Relaxed crystal structures

Ni6Ir (R-3), relaxed in r2SCAN:
{"group": "R-3", "cell": {"a": 6.642, "c": 6.143}, "sites": [["Ni", "18f", 0.0459, 0.2367, 0.6636], ["Ir", "3a", 0, 0, 0]]}

Ni6Ir (C2/m), relaxed in r2SCAN:
{"group": "C2/m", "cell": {"a": 7.944, "b": 3.555, "c": 5.591, "beta": 97.96}, "sites": [["Ir", "2a", 0, 0, 0], ["Ni", "4i", 0.1455, 0, 0.4311], ["Ni", "4i", 0.2852, 0, 0.8552], ["Ni", "4i", 0.43, 0, 0.2943]]}

Ni6Ir (I4/mmm), relaxed in r2SCAN:
{"group": "I4/mmm", "cell": {"a": 2.546, "c": 24.239}, "sites": [["Ir", "2a", 0, 0, 0], ["Ni", "4e", 0, 0, 0.4231], ["Ni", "4e", 0, 0, 0.1471], ["Ni", "4e", 0, 0, 0.2844]]}

Ni6Ir (P63/m), relaxed in r2SCAN:
{"group": "P6_3/m", "cell": {"a": 6.626, "c": 4.117}, "sites": [["Ir", "2c", "1/3", "2/3", 0.25], ["Ni", "6h", 0.7667, 0.8102, 0.25], ["Ni", "6h", 0.9051, 0.5291, 0.25]]}

Ni6Ir (C2/m), relaxed in r2SCAN:
{"group": "C2/m", "cell": {"a": 4.351, "b": 7.524, "c": 14.423, "beta": 95.72}, "sites": [["Ir", "2a", 0, 0, 0], ["Ni", "4g", 0, 0.334, 0], ["Ni", "4i", 0.7153, 0, 0.144], ["Ni", "8j", 0.7152, 0.3314, 0.1434], ["Ir", "4i", 0.4271, 0, 0.2868], ["Ni", "8j", 0.4288, 0.3336, 0.2875], ["Ni", "4i", 0.1431, 0, 0.4312], ["Ni", "8j", 0.1438, 0.333, 0.4306]]}

Ni6Ir (Cmcm), relaxed in r2SCAN:
{"group": "Cmcm", "cell": {"a": 3.545, "b": 24.705, "c": 3.565}, "sites": [["Ir", "4c", 0, 0.0385, 0.25], ["Ni", "4c", 0, 0.1819, 0.25], ["Ni", "4c", 0, 0.319, 0.25], ["Ni", "4c", 0, 0.4604, 0.25], ["Ni", "4c", 0, 0.6119, 0.25], ["Ni", "4c", 0, 0.75, 0.25], ["Ni", "4c", 0, 0.8873, 0.25]]}

Ni6Ir (P-1), relaxed in r2SCAN:
{"group": "P-1", "cell": {"a": 4.346, "b": 4.349, "c": 14.418, "alpha": 87.09, "beta": 95.79, "gamma": 119.98}, "sites": [["Ir", "1a", 0, 0, 0], ["Ni", "2i", 0.3341, 0.6661, 0], ["Ni", "2i", 0.7117, 0.0016, 0.1434], ["Ni", "2i", 0.0495, 0.6645, 0.1435], ["Ni", "2i", 0.3806, 0.3327, 0.144], ["Ni", "2i", 0.429, 0.0007, 0.2875], ["Ir", "2i", 0.7642, 0.6684, 0.2876], ["Ni", "2i", 0.0961, 0.3334, 0.2864], ["Ni", "2i", 0.1455, 0.0034, 0.4311], ["Ni", "2i", 0.4732, 0.6657, 0.4305], ["Ni", "2i", 0.8113, 0.3309, 0.4304]]}

Ni6Ir (C2), relaxed in r2SCAN:
{"group": "C2", "cell": {"a": 4.348, "b": 7.533, "c": 14.417, "beta": 95.82}, "sites": [["Ir", "2a", 0, 0, 0], ["Ni", "2a", 0, 0.3345, 0], ["Ni", "2a", 0, 0.6685, 0], ["Ni", "4c", 0.7116, 0.0031, 0.1434], ["Ni", "4c", 0.7179, 0.3349, 0.144], ["Ni", "4c", 0.7145, 0.6693, 0.1434], ["Ni", "4c", 0.4288, 0.003, 0.2875], ["Ir", "4c", 0.4299, 0.3369, 0.2868], ["Ni", "4c", 0.4298, 0.6695, 0.2874], ["Ni", "4c", 0.1437, 0.0023, 0.4311], ["Ni", "4c", 0.1429, 0.3355, 0.4306], ["Ni", "4c", 0.1438, 0.6684, 0.4306]]}

Ni6Ir (C2), relaxed in r2SCAN:
{"group": "C2", "cell": {"a": 4.347, "b": 7.531, "c": 28.843, "beta": 95.8}, "sites": [["Ni", "2a", 0, 0.0004, 0], ["Ni", "2a", 0, 0.3315, 0], ["Ni", "2a", 0, 0.6686, 0], ["Ir", "4c", 0.7115, -0.0009, 0.0718], ["Ni", "4c", 0.7145, 0.3333, 0.0718], ["Ni", "4c", 0.7134, 0.6664, 0.0718], ["Ni", "4c", 0.4265, 0.0012, 0.1436], ["Ni", "4c", 0.4322, 0.3325, 0.1436], ["Ni", "4c", 0.4298, 0.6667, 0.1436], ["Ni", "4c", 0.1443, 0.0011, 0.2153], ["Ir", "4c", 0.1443, 0.3355, 0.2154], ["Ni", "4c", 0.1443, 0.6669, 0.2154], ["Ni", "4c", 0.8622, 0.0009, 0.2873], ["Ni", "4c", 0.8561, 0.3325, 0.2871], ["Ni", "4c", 0.8587, 0.6665, 0.2871], ["Ir", "4c", 0.5741, -0.001, 0.3591], ["Ni", "4c", 0.5725, 0.3329, 0.3588], ["Ni", "4c", 0.5736, 0.6666, 0.3589], ["Ni", "4c", 0.2841, 0.0001, 0.4303], ["Ni", "4c", 0.2879, 0.333, 0.4311], ["Ni", "4c", 0.2878, 0.6677, 0.4308], ["Ni", "2b", 0, 0, 0.5], ["Ni", "2b", 0, 0.3351, 0.5], ["Ni", "2b", 0, 0.6658, 0.5]]}

Ni6Ir (R-3), no spin, relaxed in r2SCAN:
{"group": "R-3", "cell": {"a": 6.6, "c": 6.118}, "sites": [["Ni", "18f", 0.0466, 0.2373, 0.6661], ["Ir", "3a", 0, 0, 0]]}

Ni6Ir (C2), no spin, relaxed in r2SCAN:
{"group": "C2", "cell": {"a": 4.324, "b": 7.493, "c": 28.669, "beta": 95.75}, "sites": [["Ni", "2a", 0, 0.0003, 0], ["Ni", "2a", 0, 0.3323, 0], ["Ni", "2a", 0, 0.6676, 0], ["Ir", "4c", 0.7129, 0.0009, 0.0718], ["Ni", "4c", 0.7129, 0.3342, 0.0718], ["Ni", "4c", 0.7128, 0.6675, 0.0718], ["Ni", "4c", 0.4247, 0.0024, 0.1436], ["Ni", "4c", 0.4278, 0.3348, 0.1436], ["Ni", "4c", 0.4267, 0.6685, 0.1436], ["Ni", "4c", 0.1419, 0.0021, 0.2155], ["Ir", "4c", 0.1424, 0.3354, 0.2155], ["Ni", "4c", 0.1423, 0.6686, 0.2155], ["Ni", "4c", 0.8597, 0.0023, 0.2876], ["Ni", "4c", 0.8569, 0.3349, 0.2871], ["Ni", "4c", 0.8582, 0.6683, 0.2871], ["Ir", "4c", 0.5732, 0.0012, 0.3592], ["Ni", "4c", 0.5728, 0.3343, 0.3589], ["Ni", "4c", 0.5731, 0.6684, 0.3589], ["Ni", "4c", 0.2862, 0.0005, 0.4303], ["Ni", "4c", 0.2882, 0.3332, 0.431], ["Ni", "4c", 0.2876, 0.6675, 0.4306], ["Ni", "2b", 0, 0.0004, 0.5], ["Ni", "2b", 0, 0.3332, 0.5], ["Ni", "2b", 0, 0.6667, 0.5]]}

Ni6Ir (C2/c), relaxed in r2SCAN:
{"group": "C2/c", "cell": {"a": 8.325, "b": 17.556, "c": 4.347, "beta": 100.02}, "sites": [["Ni", "4c", 0.25, 0.25, 0], ["Ni", "4e", 0, 0.1053, 0.25], ["Ni", "4e", 0, 0.2497, 0.25], ["Ni", "4e", 0, 0.5354, 0.25], ["Ni", "4e", 0, 0.6788, 0.25], ["Ni", "4e", 0, 0.9654, 0.25], ["Ni", "8f", 0.2465, 0.035, 0.4967], ["Ni", "8f", 0.2492, 0.1787, 0.497], ["Ni", "8f", 0.2502, 0.106, 0.0039], ["Ir", "4e", 0, 0.3929, 0.25], ["Ir", "4e", 0, 0.8231, 0.25]]}
